Relaxed surfaces of Ag5CdCl8 (I-4)

Miller indices refer to the conventional cell with roughly a = 9.1 Å, c = 8.4 Å. A slab's termination, or an adsorbate's site, needn't be the most stable one. Unless it was free, the lattice is the bulk crystal's, which may come from another functional.

A (312) slab (25 Ag, 5 Cd and 40 Cl atoms), relaxed in r2SCAN+rVV10 with the first 28 atoms held:
70
Lattice="7.3535 0 0 1.6464 18.2712 0 0 0 27.4735" pbc="T T F"
Cl 2.825 10.045 11.745
Cl 6.438 1.332 11.854
Cl 2.632 1.393 11.879
Cd 1.427 3.648 11.873
Ag 7.353 8.216 11.873
Ag 1.284 12.084 12.008
Ag 3.435 7.138 12.217
Cl 6.485 10.63 12.462
Ag 7.321 17.203 12.637
Cl 6.767 5 12.683
Cl 7.513 14.256 12.654
Cl 3.874 13.267 12.793
Ag 4.917 3.06 12.902
Cl 3.087 4.776 13.457
Cl 5.075 16.667 14.017
Cl 1.335 7.953 14.126
Cd 3.677 10.27 14.145
Ag 2.25 14.838 14.145
Cl 4.882 8.014 14.151
Ag 1.888 0.435 14.28
Ag 5.685 13.76 14.489
Cl 8.735 17.252 14.734
Cl 0.763 2.607 14.927
Ag 0.571 5.554 14.909
Cl 1.663 11.622 14.955
Cl 4.477 1.618 15.066
Ag 7.167 9.682 15.174
Cl 5.337 11.398 15.729
Cl 7.444 15.532 7.325
Ag 6.179 17.491 7.916
Cl 6.7 0.594 8.168
Cl 2.968 1.014 8.268
Cl 5.746 13.146 9.305
Ag 5.102 2.012 9.465
Cl 0.588 3.644 9.497
Cl 2.101 13.017 9.641
Cd 7.719 14.869 9.74
Ag 1.067 0.711 9.946
Ag 6.539 5.647 9.981
Cl 4.351 4.247 10.117
Ag 4.018 14.706 10.326
Cl 5.266 7.717 10.417
Cl 1.576 6.724 10.534
Cl 5.874 16.55 10.585
Ag 4.707 11.438 10.739
Cl 2.23 16.428 10.83
Ag 3.131 3.446 16.123
Cl 5.754 4.933 16.497
Cl 7.078 14.503 16.522
Cd 5.519 16.495 16.537
Cl 3.472 14.621 16.597
Ag 6.36 1.908 16.773
Cl 2.177 5.665 16.814
Ag 4.488 7.22 16.751
Cl 2.899 9.262 17.197
Ag 2.867 12.017 17.166
Ag 1.702 16.287 17.25
Cl 3.756 18.151 17.356
Cl 6.779 8.566 17.591
Cl 7.201 17.811 18.036
Ag 3.674 1.601 18.256
Ag 5.231 10.206 18.496
Cl 0.386 2.779 18.715
Ag 1.705 7.645 18.68
Ag 2.502 4.321 19.085
Cd 6.148 4.845 19.068
Cl 3.912 12.013 19.379
Cl 4.318 6.598 19.465
Cl 4.489 3.057 20.05
Cl 0.683 6.006 20.277

A (312) slab (40 Ag, 8 Cd and 64 Cl atoms), relaxed in r2SCAN+rVV10 with the first 23 atoms held:
112
Lattice="7.3535 0 0 1.6464 18.2712 0 0 0 34.2904" pbc="T T F"
Ag 7.167 9.682 15.174
Cl 5.337 11.398 15.729
Cl 5.678 5.017 16.289
Ag 2.854 3.188 16.417
Cl 3.585 14.575 16.398
Cl 7.132 14.636 16.423
Cd 5.927 16.892 16.417
Ag 4.138 7.057 16.552
Ag 6.289 2.11 16.762
Cl 1.985 5.602 17.006
Cl 3.013 9.229 17.199
Ag 2.821 12.175 17.182
Cl 3.913 18.244 17.228
Cl 6.727 8.24 17.338
Ag 2.063 16.303 17.446
Cl 7.587 18.02 18.001
Cl 7.928 11.639 18.561
Cl 4.188 2.926 18.671
Cl 0.382 2.987 18.696
Cd 6.53 5.242 18.69
Ag 5.103 9.81 18.69
Ag 6.388 13.679 18.824
Ag 1.185 8.732 19.034
Cl 7.21 15.511 7.216
Ag 5.909 17.446 7.819
Cl 6.351 0.625 8.148
Cl 2.584 0.866 8.186
Cl 0.395 3.712 9.317
Cl 5.575 13.116 9.305
Ag 4.575 1.818 9.58
Cl 1.97 13.022 9.601
Cd 7.555 14.833 9.611
Ag 0.722 0.91 9.907
Ag 6.442 5.688 9.962
Cl 4.17 4.26 10.065
Ag 3.834 14.731 10.153
Cl 5.412 7.863 10.368
Cl 1.698 6.797 10.545
Cl 5.694 16.479 10.536
Cl 2.057 16.438 10.635
Ag 4.95 11.482 11.037
Cd 1.847 4.196 11.341
Cl 6.172 1.238 11.701
Cl 2.398 1.607 11.737
Ag 7.398 8.166 11.992
Cl 3.06 10.074 11.954
Ag 3.634 7.199 12.142
Ag 1.539 12.19 12.134
Cl 6.884 10.638 12.441
Ag 7.266 17.093 12.489
Cl 7.457 14.266 12.647
Cl 6.926 4.918 12.672
Cl 3.815 13.499 12.755
Ag 4.963 3.122 12.854
Cl 3.189 4.874 13.461
Cl 5.062 16.729 14.03
Ag 1.925 0.523 14.169
Cl 1.468 7.958 14.21
Cl 5.058 7.981 14.167
Ag 2.197 14.954 14.192
Cd 3.479 9.972 14.527
Ag 5.647 13.75 14.496
Cl 8.721 17.345 14.585
Ag 0.662 5.422 14.882
Cl 4.466 1.675 15.019
Cl 0.759 2.587 14.996
Cl 1.633 11.687 15.017
Cl 4.283 12.23 19.239
Cl 4.464 6.606 19.431
Ag 3.3 0.53 19.467
Cl 5.267 15.868 19.475
Cl 1.494 14.896 19.595
Ag 2.663 4.594 19.789
Cl 0.849 6.381 20.235
Cl 2.722 18.158 20.894
Cl 6.34 9.6 21.014
Ag 7.386 16.502 21.009
Ag 6.988 2.019 21.08
Cl 2.554 9.518 21.091
Cd 8.266 11.517 21.156
Ag 3.437 15.221 21.195
Cl 4.806 0.651 21.464
Cl 5.833 4.213 21.651
Ag 5.328 7.069 21.733
Ag 4.662 11.293 21.932
Cl 6.571 13.294 21.938
Cl 2.1 3.17 22.05
Cl 2.769 12.965 22.326
Ag 0.759 5.158 22.871
Cl 3.294 6.422 23.34
Cl 4.701 16.036 23.297
Cd 3.101 17.99 23.435
Ag 4.223 3.277 23.544
Cl 8.441 16.178 23.492
Cl 7.02 7.319 23.566
Ag 2.117 8.776 23.66
Ag 6.641 17.855 23.977
Cl 7.913 10.884 24.091
Ag 7.897 13.618 24.059
Cl 7.055 1.413 24.185
Cl 4.407 10.22 24.373
Cl 3.162 1.042 24.884
Ag 1.376 3.199 24.87
Ag 2.983 11.952 25.26
Cl 5.46 4.336 25.499
Ag 6.648 9.218 25.48
Ag 7.527 5.935 25.821
Cd 3.804 6.323 25.896
Cl 1.685 13.713 26.217
Cl 1.939 8.093 26.255
Cl 2.121 4.556 26.787
Cl 5.642 7.574 27.078

A (314) slab (35 Ag, 7 Cd and 56 Cl atoms), relaxed in r2SCAN+rVV10 with the first 35 atoms held:
98
Lattice="7.3535 0 0 2.8535 25.4241 0 0 0 25.7195" pbc="T T F"
Cd 0.823 1.146 11.022
Cl 3.874 14.898 11.041
Cl 2.484 3.067 11.32
Ag 7.321 4.714 11.363
Ag 9.417 20.418 11.668
Ag 2.25 16.81 11.838
Cl 6.163 2.476 11.867
Cl 2.825 24.323 11.898
Ag 3.534 6.857 11.97
Cl 7.513 15.217 11.988
Cl 6.485 25.227 12.099
Cl 5.835 11.898 12.226
Cl 2.028 11.948 12.27
Ag 7.935 9.826 12.353
Cl 6.124 8.09 12.674
Cd 5.927 19.762 12.655
Cl 7.587 21.684 12.953
Ag 5.071 23.331 12.996
Ag 4.313 13.61 13.301
Ag 4.5 10.002 13.471
Cl 5.075 17.516 13.531
Cl 3.913 21.093 13.5
Ag 5.784 0.049 13.603
Cl 2.41 8.409 13.621
Cl 8.735 18.419 13.732
Cl 0.731 5.091 13.859
Cl 4.278 5.141 13.903
Ag 2.832 3.019 13.986
Cl 1.02 1.282 14.307
Cd 8.177 12.954 14.288
Cl 2.484 14.876 14.586
Ag 7.321 16.523 14.629
Ag 6.563 6.802 14.934
Cl 6.163 14.285 15.133
Cl 4.66 1.601 15.254
Cl 4.205 20.467 7.058
Cl 7.197 6.934 7.34
Cl 3.685 6.924 7.423
Ag 5.714 4.879 7.653
Cl 3.934 3.186 7.833
Cl 5.712 16.866 7.891
Ag 3.265 18.402 7.884
Cl 2.132 16.232 7.954
Cl 3.081 12.674 8.389
Ag 1.835 8.34 8.485
Cd 4.342 14.878 8.536
Cl 7.596 3.478 8.631
Ag 2.268 4.961 8.619
Cl 6.579 13.446 8.723
Ag 5.626 19.844 8.913
Cl 5.847 0.026 8.977
Cl 1.977 0.099 9.004
Cd 5.611 7.892 9.127
Ag 3.279 23.572 9.183
Cl 8.942 21.805 9.435
Cl 7.316 9.788 9.499
Ag 5.125 11.59 9.678
Ag 7.53 16.233 9.657
Ag 4.257 1.717 9.953
Cl 3.751 9.437 9.966
Ag 7.256 23.653 10.128
Ag 8.746 13.562 10.207
Cl 5.246 22.132 10.219
Cl 5.111 5.71 10.369
Cl 1.466 6.569 10.538
Cl 3.537 18.681 10.609
Cl 7.153 18.866 10.585
Ag 6.518 3.261 14.692
Cl 7.344 10.769 15.332
Cl 3.628 11.531 15.49
Cl 9.486 23.776 15.493
Ag 3.972 18.401 15.616
Ag 7.903 21.796 15.645
Cl 5.802 23.87 15.603
Cl 6.231 19.941 15.781
Ag 2.294 9.496 16.094
Cd 3.369 5.986 16.207
Cl 4.819 8.09 16.232
Ag 4.222 22.024 16.21
Ag 8.438 18.871 16.394
Ag 1.688 0.555 16.66
Cl 2.139 3.786 16.8
Cl 1.263 7.306 16.888
Ag 5.81 12.025 16.918
Ag 7.277 4.783 17.018
Cl 3.084 20.085 17.275
Cl 8.099 16.557 17.385
Ag 2.674 14.737 17.481
Cl 4.392 16.581 17.457
Cd 7.977 24.607 17.526
Ag 5.256 2.663 17.654
Cl 8.106 13.152 17.88
Ag 6.221 14.91 17.929
Cl 5.103 5.118 18.052
Cl 6.984 0.829 18.178
Cl 7.765 22.273 18.225
Cl 3.46 0.787 18.494
Cl 4.427 13.221 18.622

A (413) slab (35 Ag, 7 Cd and 56 Cl atoms), relaxed in r2SCAN+rVV10 with the first 44 atoms held:
98
Lattice="7.3535 0 0 3.8964 24.9964 0 0 0 28.2105" pbc="T T F"
Cl 3.874 14.122 11.273
Cl 2.632 2.214 11.442
Cl 6.767 5.879 11.915
Cl 5.075 17.619 12.183
Ag 4.917 3.967 12.309
Ag 3.534 19.674 12.259
Ag 9.57 24.828 12.421
Ag 9.603 15.809 12.477
Cl 3.087 5.727 12.706
Cl 9.763 21.895 12.706
Cl 8.735 18.267 12.844
Cd 3.677 11.26 12.892
Ag 5.685 14.767 12.918
Cl 6.124 20.923 12.934
Cl 4.882 9.015 13.103
Cl 8.688 8.951 13.084
Cl 9.017 12.68 13.576
Cl 7.325 24.42 13.844
Ag 1.888 1.478 13.92
Ag 7.167 10.768 13.97
Ag 7.924 6.633 14.082
Ag 4.5 22.61 14.138
Cl 0.763 3.7 14.367
Cl 5.337 12.528 14.367
Cl 7.089 0.071 14.505
Cl 4.477 2.728 14.595
Cd 5.927 18.061 14.553
Ag 7.935 21.568 14.579
Cl 3.585 15.752 14.745
Cl 7.132 15.816 14.764
Cl 3.913 19.481 15.237
Cl 5.678 6.224 15.505
Ag 4.138 8.279 15.581
Ag 9.417 17.569 15.631
Ag 2.821 13.434 15.743
Ag 2.854 4.414 15.799
Cl 3.013 10.501 16.028
Cl 7.587 19.328 16.028
Ag 6.289 3.372 16.239
Cl 1.985 6.872 16.165
Cd 8.177 24.862 16.214
Cl 6.727 9.529 16.256
Cl 5.835 22.553 16.406
Cl 9.382 22.616 16.425
Cl 9.797 22.724 7.313
Cl 6.834 1.166 7.671
Ag 8.573 24.755 7.737
Cl 3.078 1.564 7.87
Ag 5.227 2.68 8.85
Cl 0.744 4.334 8.932
Cl 4.522 4.987 9.23
Ag 6.624 6.32 9.172
Ag 1.128 1.36 9.518
Cl 5.281 8.345 9.504
Cl 8.011 20.5 9.465
Cl 1.417 7.604 9.562
Cl 4.371 20.383 9.824
Cd 9.985 22.234 9.774
Ag 6.277 22.147 10.347
Cl 8.133 24.008 10.413
Cl 2.839 10.931 10.522
Cl 4.485 23.92 10.687
Ag 7.346 9.35 10.797
Ag 8.84 13.034 10.812
Cl 6.662 11.691 11.058
Cl 7.554 15.137 11.071
Ag 6.951 18.954 11.067
Ag 3.32 8.077 11.182
Cl 6.404 2.152 11.315
Cd 1.328 4.346 11.424
Cl 2.335 1.207 17.14
Ag 4.175 24.292 17.089
Ag 5.367 11.442 17.165
Cl 8.003 12.939 17.373
Ag 6.716 15.252 17.427
Ag 5.132 20.135 17.377
Cl 4.422 13.739 17.623
Cl 5.132 17.362 17.712
Cl 5.9 1.028 17.808
Ag 8.68 9.898 17.943
Ag 3.839 2.954 18.012
Cd 6.318 6.359 18.017
Cl 7.83 4.247 18.07
Cl 8.961 16.697 18.142
Ag 2.576 5.889 18.509
Cl 4.469 8.101 18.531
Ag 7.45 18.464 18.871
Cl 8.028 7.684 19.35
Ag 3.901 15.884 19.283
Cl 4.639 4.755 19.412
Ag 6.03 9.788 19.42
Cl 6.15 20.357 19.589
Cl 2.779 11.063 19.731
Cd 8.468 13.078 19.924
Ag 4.845 12.663 20.066
Cl 6.581 14.806 20.194
Cl 6.843 11.366 21.078
Cl 2.94 14.411 21.052

A (211) slab (15 Ag, 3 Cd and 24 Cl atoms), relaxed in r2SCAN+rVV10 with the first 20 atoms held:
42
Lattice="7.3535 0 0 -0.6035 11.869 0 0 0 25.7096" pbc="T T F"
Ag 4.917 1.066 10.496
Cl 6.767 3.012 10.653
Cl 2.825 8.144 10.698
Ag 1.284 10.095 11.346
Cl 3.087 2.644 11.37
Cl 6.485 8.58 11.514
Cl 3.874 11.106 12.344
Cl 0.763 0.234 12.397
Cl 1.335 5.635 12.635
Cl 4.882 5.69 12.671
Ag 0.571 3.129 12.944
Cd 3.677 7.905 13.097
Ag 2.854 0.519 13.972
Ag -0.187 7.13 13.994
Ag 5.685 11.264 14.103
Cl 5.678 2.339 14.196
Cl 1.663 9.077 14.151
Ag 4.138 4.29 14.844
Cl 5.337 8.709 14.868
Cl 1.985 2.776 15.012
Cl 0.953 2.416 7.396
Ag 6.977 4.272 8.169
Cl 1.775 5.521 8.837
Cl 5.368 5.942 8.87
Cl 5.983 11.628 9.047
Cl 2.295 11.461 9.24
Cd 1.255 1.431 9.706
Ag 4.659 9.76 9.97
Ag 3.545 5.135 10.534
Ag 0.02 6.429 10.467
Cl 2.77 6.251 15.926
Cl 6.453 5.45 16.052
Cl 3.395 11.629 16.27
Cl -0.347 11.683 16.267
Ag 2.845 8.979 16.402
Cd 5.98 1.731 16.707
Ag 1.39 4.505 17.036
Ag 5.118 6.998 17.35
Ag 2.248 1.26 17.363
Cl 4.158 2.997 17.831
Cl 0.382 2.65 18.412
Cl 3.848 8.598 18.599

A (314) slab (35 Ag, 7 Cd and 56 Cl atoms), relaxed in r2SCAN+rVV10 with the first 35 atoms held:
98
Lattice="7.3535 0 0 2.8535 25.4241 0 0 0 25.9207" pbc="T T F"
Cl 2.028 11.948 10.838
Cl 5.835 11.898 10.794
Ag 7.935 9.826 10.922
Cl 6.124 8.09 11.243
Cd 5.927 19.762 11.223
Cl 7.587 21.684 11.521
Ag 5.071 23.331 11.564
Ag 4.313 13.61 11.869
Ag 4.5 10.002 12.04
Cl 5.075 17.516 12.099
Cl 3.913 21.093 12.068
Ag 5.784 0.049 12.171
Cl 2.41 8.409 12.189
Cl 8.735 18.419 12.3
Cl 0.731 5.091 12.427
Cl 4.278 5.141 12.471
Ag 2.832 3.019 12.555
Cl 1.02 1.282 12.876
Cd 8.177 12.954 12.856
Cl 2.484 14.876 13.154
Ag 7.321 16.523 13.197
Ag 6.563 6.802 13.502
Ag 6.75 3.194 13.673
Cl 7.325 10.708 13.732
Cl 6.163 14.285 13.701
Cl 4.66 1.601 13.822
Ag 3.534 18.666 13.804
Cl 3.632 11.611 13.933
Cl 5.835 23.707 14.06
Cl 9.382 23.757 14.104
Ag 7.935 21.635 14.188
Cd 3.073 6.147 14.489
Cl 6.124 19.899 14.509
Cl 4.734 8.068 14.787
Cl 1.06 7.477 15.334
Cl 5.595 0.054 7.32
Cl 3.214 12.317 7.44
Cl 6.673 13.228 7.374
Cl 1.817 0.626 7.676
Ag 3.139 24.032 7.655
Cl 9.132 21.897 7.925
Ag 5.337 11.304 7.978
Cl 5.253 22.627 7.969
Cl 7.459 9.987 8.132
Cl 4.116 9.24 8.472
Ag 4.551 20.396 8.457
Ag 4.147 1.657 8.578
Cd 6.283 7.801 8.635
Ag 8.786 13.506 8.693
Cl 4.991 5.657 8.757
Cl 1.193 6.579 8.773
Cl 3.223 18.422 8.94
Cl 6.785 18.855 9.048
Ag 7.473 23.556 8.979
Ag 5.539 16.611 9.449
Cl 3.698 14.903 9.594
Cl 2.553 3.208 9.853
Ag 7.293 4.709 9.919
Cd 1.075 1.117 10.117
Cl 6.201 2.435 10.131
Ag 9.477 20.511 10.113
Cl 7.507 15.091 10.302
Ag 3.318 6.798 10.366
Cl 2.802 24.253 10.504
Ag 2.228 16.661 10.694
Cl 6.445 25.253 10.692
Ag 2.247 9.669 14.746
Cl 2.226 3.888 15.383
Cl 2.479 20.307 15.383
Ag 3.991 25.088 15.409
Ag 3.362 14.393 15.56
Ag 5.719 11.317 15.702
Cl 5.988 4.639 15.753
Cd 7.684 24.797 15.789
Cl 4.091 16.922 15.947
Cl 7.725 16.927 15.991
Ag 5.058 21.708 15.98
Cl 8.38 13.273 16.11
Ag 4.491 2.743 16.391
Ag 6.24 14.899 16.436
Cl 6.632 1.01 16.606
Cl 2.998 0.763 16.903
Ag 5.989 18.985 16.942
Ag 0.874 5.157 17.093
Ag 2.115 11.371 17.058
Cd 2.268 18.304 17.086
Cl 7.378 22.632 17.128
Cl 4.717 13.087 17.296
Ag 5.301 7.833 17.485
Cl 6.959 9.855 17.466
Cl 3.715 23.157 17.477
Cl 3.35 6.161 17.695
Cl 3.366 9.622 18.087
Ag 9.447 21.402 18.073
Ag 1.449 8.013 18.155
Cl 4.043 19.513 18.512
Cl 7.924 19.411 18.634
Cl 6.992 6.423 18.851

A (132) slab (25 Ag, 5 Cd and 40 Cl atoms), relaxed in r2SCAN+rVV10 with the first 23 atoms held:
70
Lattice="7.3535 0 0 -1.6464 18.2712 0 0 0 26.7777" pbc="T T F"
Cl 3.118 9.467 10.874
Ag 2.437 6.673 11.544
Cl -0.575 10.122 11.528
Ag -1.284 16.687 11.745
Cl 6.59 4.613 11.791
Cl 5.69 13.708 11.908
Ag 1.065 2.737 12.1
Cl 2.016 12.915 12.053
Cl 2.876 4.375 12.761
Cl 0.868 16.089 13.146
Cl 4.722 7.523 13.306
Ag 2.25 9.81 13.335
Cd 3.677 14.378 13.335
Cl 0.915 7.542 13.369
Ag 2.283 18.17 13.406
Ag 0.187 13.295 13.816
Cl 4.529 16.743 13.8
Ag 5.465 5.038 14.017
Cl 4.34 11.234 14.063
Cl 5.087 2.058 14.18
Cl 1.413 1.266 14.325
Ag 6.168 9.359 14.373
Cl 0.626 10.997 15.033
Cl 1.219 0.345 7.189
Cl 4.885 0.144 7.412
Ag 2.995 1.843 8.047
Cd 6.786 1.387 8.591
Cl 4.925 3.327 8.61
Cl 1.092 3.485 8.703
Cl 3.299 12.344 8.667
Cl -0.367 12.404 8.7
Ag 6.558 5.173 9.057
Ag 5.098 14.08 9.114
Ag 1.616 17.376 9.153
Cl -0.47 15.923 9.418
Cl 0.723 7.121 9.56
Ag 1.409 14.082 9.712
Cl 4.501 6.584 9.766
Ag 1.34 10.951 9.859
Cl 3.401 15.729 10.117
Ag 4.67 11.541 10.837
Cl 2.969 0.939 11.006
Cl 6.729 0.917 11.062
Cd 6.277 7.612 11.307
Ag 4.61 2.898 11.412
Cl 0.161 4.296 15.453
Ag -0.05 16.766 15.479
Ag 1.673 6.362 15.645
Cl 2.606 14.173 15.641
Cl -1.22 14.303 15.756
Cl 3.788 4.937 15.948
Cd 3.353 2.199 16.07
Ag 7.088 1.814 16.197
Cl 2.915 8.576 16.319
Ag 3.319 11.551 16.307
Cl -0.604 7.647 16.536
Ag 3.933 16.174 16.479
Cl 1.981 17.916 16.599
Ag 5.987 12.293 17.038
Cl 5.679 17.792 17.207
Cd 0.722 9.616 17.453
Cl 5.436 2.571 17.922
Ag 4.443 7.354 17.937
Ag 0.181 4.949 17.983
Cl 1.932 2.719 18.141
Cl 5.808 10.366 18.423
Cl 2.112 11.394 18.455
Ag 3.792 4.337 18.766
Cl 2.171 6.27 19.042
Cl 5.684 5.79 19.511

A (132) slab (40 Ag, 8 Cd and 64 Cl atoms), relaxed in r2SCAN+rVV10 with the first 30 atoms held:
112
Lattice="7.3535 0 0 -1.6464 18.2712 0 0 0 33.5946" pbc="T T F"
Cl 1.413 1.266 14.325
Ag 6.168 9.359 14.373
Cl 0.626 10.997 15.033
Cl 0.265 4.439 15.418
Cd 3.073 2.728 15.607
Cl 2.472 14.145 15.578
Cl 6.019 14.163 15.641
Ag 0 16.432 15.607
Ag 1.679 6.521 15.678
Ag 6.937 1.645 16.089
Cl 3.925 5.094 16.072
Ag 3.216 11.659 16.289
Cl 2.09 17.856 16.336
Cl 2.837 8.68 16.453
Cl 6.516 7.888 16.598
Ag 3.918 15.981 16.645
Cl 5.73 17.618 17.305
Cl 5.368 11.061 17.691
Cl 1.868 2.495 17.85
Cl 5.415 2.514 17.914
Ag 6.75 4.782 17.879
Cd 0.823 9.35 17.879
Ag -0.571 13.142 17.95
Cl 1.675 11.716 18.345
Ag 4.687 8.267 18.361
Ag 2.612 0.01 18.561
Cl 1.487 6.207 18.608
Cl 0.587 15.302 18.725
Ag 3.315 4.331 18.917
Cl 4.266 14.51 18.87
Cl 1.351 0.249 7.138
Cl 4.986 0.007 7.451
Ag 3.143 1.78 7.988
Cd 6.896 1.329 8.491
Cl 5.067 3.319 8.508
Cl 1.226 3.386 8.633
Cl -0.602 12.462 8.715
Cl 3.098 12.453 8.733
Ag 6.773 5.107 9.015
Ag 1.525 17.289 9.069
Ag 4.915 14.103 9.294
Cl 1.073 6.921 9.55
Cl -0.648 15.955 9.475
Cl 4.91 6.75 9.578
Ag 1.187 11.033 9.742
Ag 1.171 14.087 9.873
Cl 3.217 15.727 10.344
Cl 2.973 9.562 10.73
Cl 2.972 0.927 10.926
Cl 6.682 0.99 10.986
Ag 4.552 11.555 11.087
Ag 4.696 2.925 11.281
Cd 6.636 7.47 11.35
Cl -0.601 10.051 11.333
Ag 2.954 6.805 11.352
Cl 6.728 4.611 11.842
Ag -1.25 16.935 11.764
Ag 1.162 2.675 11.959
Cl 1.872 12.802 12.139
Cl 5.475 13.738 12.104
Cl 2.972 4.433 12.516
Cd 3.294 14.705 13.145
Cl 0.892 16.103 13.101
Cl 4.795 7.518 13.23
Ag 3.908 0.014 13.254
Cl 1.073 7.531 13.289
Ag 2.234 9.879 13.259
Ag 0.063 13.245 13.841
Cl 4.491 16.859 13.765
Ag 5.458 5.042 14.025
Cl 4.344 11.122 14.08
Cl 5.088 2.108 14.187
Cl 5.112 5.982 19.482
Cl -0.422 9.082 20.077
Cl 3.1 9.149 20.061
Ag 4.473 11.464 20.135
Cl 3.003 17.69 20.109
Ag 6.087 1.491 20.312
Cd -1.317 15.679 20.385
Cl -0.727 18.22 20.54
Ag 2.456 15.027 20.68
Ag 0.178 6.471 20.777
Cl -0.007 3.542 21.075
Cl -0.784 12.946 21.066
Ag 1.038 10.894 21.163
Cl 3.849 2.975 21.318
Cl 2.768 12.672 21.827
Cl 2.349 5.941 22.205
Ag 3.861 7.983 22.289
Ag 3.801 0.062 22.419
Cl 4.737 15.749 22.587
Cl 0.883 15.805 22.634
Cl 5.949 6.566 22.749
Cl 5.083 10.198 22.89
Ag 2.051 3.511 23.031
Cd 5.72 3.767 23.123
Cl 1.545 9.192 23.169
Ag 5.309 13.067 23.226
Ag -1.209 17.782 23.253
Cl 5.823 1.194 23.63
Ag 0.809 13.553 23.673
Cl 2.152 1.171 23.984
Cl 0.389 4.26 24.737
Ag -0.747 9.331 24.733
Cd 2.998 10.645 24.733
Ag 2.32 6.719 24.769
Cl 4.13 4.593 25.035
Cl 0.659 11.723 25.27
Cl 4.216 12.711 25.383
Ag 5.92 6.253 25.531
Cl 4.043 8.558 25.801
Cl 0.414 7.68 26.27

A (112) slab (20 Ag, 4 Cd and 32 Cl atoms), relaxed in r2SCAN+rVV10 with the first 22 atoms held:
56
Lattice="7.3535 0 0 0 12.2521 0 0 0 27.9076" pbc="T T F"
Ag 4.467 6.594 11.912
Ag 0.681 8.82 11.925
Cl 6.984 4.995 12.309
Cl 3.27 10.196 12.276
Ag 1.646 0 12.534
Cd 5.323 3.063 12.534
Cl 3.31 4.571 12.994
Cl 6.91 10.756 13.103
Cl 0.778 2.056 13.93
Cl 4.471 1.132 13.977
Cl 5.231 7.622 14.217
Cl 1.425 7.681 14.246
Ag 3.71 9.558 14.797
Ag 7.332 5.659 14.892
Ag 6.717 0.467 15.3
Ag 2.931 2.694 15.314
Cl 5.52 4.07 15.664
Cl 1.88 11.121 15.698
Ag 3.896 6.126 15.923
Cd 0.22 9.189 15.923
Cl 5.56 10.697 16.383
Cl 1.806 4.63 16.491
Cl 7.213 1.097 7.016
Cl 0.664 7.482 7.343
Cl 4.25 7.865 7.559
Ag 2.648 6.012 8.147
Ag 6.539 9.361 8.085
Ag 6.036 2.738 8.34
Cl 1.065 4.174 8.77
Cl 4.894 11.15 8.828
Ag 1.376 1.055 8.909
Ag 6.562 6.178 9.04
Cl 4.584 4.539 9.164
Cl 1.162 10.603 9.353
Cd 3.334 9.29 9.55
Cl 5.881 8.203 10.625
Cl 2.997 1.457 10.735
Cl 2.238 7.221 10.664
Cl 6.529 1.626 10.845
Ag 1.503 3.502 11.312
Ag 5.161 11.753 11.424
Cl 3.121 8.141 17.468
Cl 3.489 1.484 17.632
Cl 6.864 7.451 17.607
Cl 7.275 1.368 17.789
Ag 6.611 3.837 18.098
Ag 1.823 11.91 18.45
Ag 1.838 6.337 18.626
Ag 5.216 9.14 18.678
Cl 4.635 5.249 18.974
Cl 7.351 10.458 19.404
Ag 5.621 0.175 19.457
Cd 3.297 3.205 19.496
Cl 3.64 10.759 19.764
Cl 1.108 4.329 19.99
Cl 4.728 1.943 21.03

A (111) slab (25 Ag, 5 Cd and 40 Cl atoms), relaxed in r2SCAN+rVV10 with the first 24 atoms held:
70
Lattice="11.8843 0 0 5.5687 10.4989 0 0 0 27.3555" pbc="T T F"
Ag 1.671 0.459 11.409
Cd 10.866 2.962 11.712
Ag 2.614 4.717 11.935
Cl 7.679 2.22 12.094
Cl 15.535 7.53 12.176
Cl 9.96 8.39 12.151
Ag 5.874 0.389 12.682
Cl 13.139 2.569 12.815
Ag 12.258 7.374 12.935
Cl 6.494 9.31 13.329
Ag 15.477 9.856 13.267
Cl 4.642 4.113 13.394
Cl 10.147 4.783 13.356
Ag 7.613 4.034 13.856
Cd 4.923 6.536 14.159
Cl 13.014 9.574 14.166
Ag 8.557 8.291 14.382
Cl 13.621 5.795 14.541
Cl 4.024 0.606 14.623
Cl 10.333 1.466 14.598
Ag 11.816 3.964 15.129
Cl 7.197 6.144 15.262
Ag 0.747 0.449 15.382
Ag 3.966 2.931 15.714
Cl 13.472 5.798 7.22
Cl 4.047 0.438 7.287
Cl 10.217 1.362 7.29
Cl 6.521 2.537 8.341
Ag 11.928 4.282 8.394
Ag 11.831 0.007 8.45
Ag 3.983 2.576 8.478
Cl 10.55 7.403 8.502
Cl 15.642 8.471 8.485
Ag 13.205 7.673 8.705
Cl 1.48 2.16 8.824
Ag 8.554 1.175 9.177
Cd 10.027 9.667 9.418
Cl 7.254 9.082 9.51
Cl 9.725 3.944 9.654
Cl 4.053 4.736 9.659
Ag 5.288 7.192 10.032
Cl 12.676 9.672 10.096
Ag 6.474 3.866 10.502
Ag 9.597 6.27 10.773
Cl 12.49 5.76 10.891
Cl 10.558 0.58 10.974
Cl 4.169 1.182 10.989
Cl 7.053 6.115 11.53
Cl 6.876 2.257 15.931
Cl 16.124 8.313 15.873
Cl 10.577 7.818 15.971
Ag 13.464 7.66 16.215
Cl 1.523 2.744 16.63
Cd 11.086 10.356 16.568
Ag 9.107 0.999 16.841
Cl 9.825 3.874 17.103
Cl 4.358 5.063 17.164
Cl 7.545 9.377 17.171
Ag 5.94 7.366 17.549
Ag 7.001 4.121 17.581
Ag 9.485 6.498 17.814
Cl 13.189 9.595 17.811
Ag 14.023 5.458 17.977
Cl 4.481 1.219 18.381
Cl 11.051 0.76 18.528
Ag 1.964 0.788 18.744
Cd 11.674 3.254 18.722
Cl 11.922 5.859 19.05
Cl 7.403 6.034 19.148
Cl 1.621 2.699 20.303
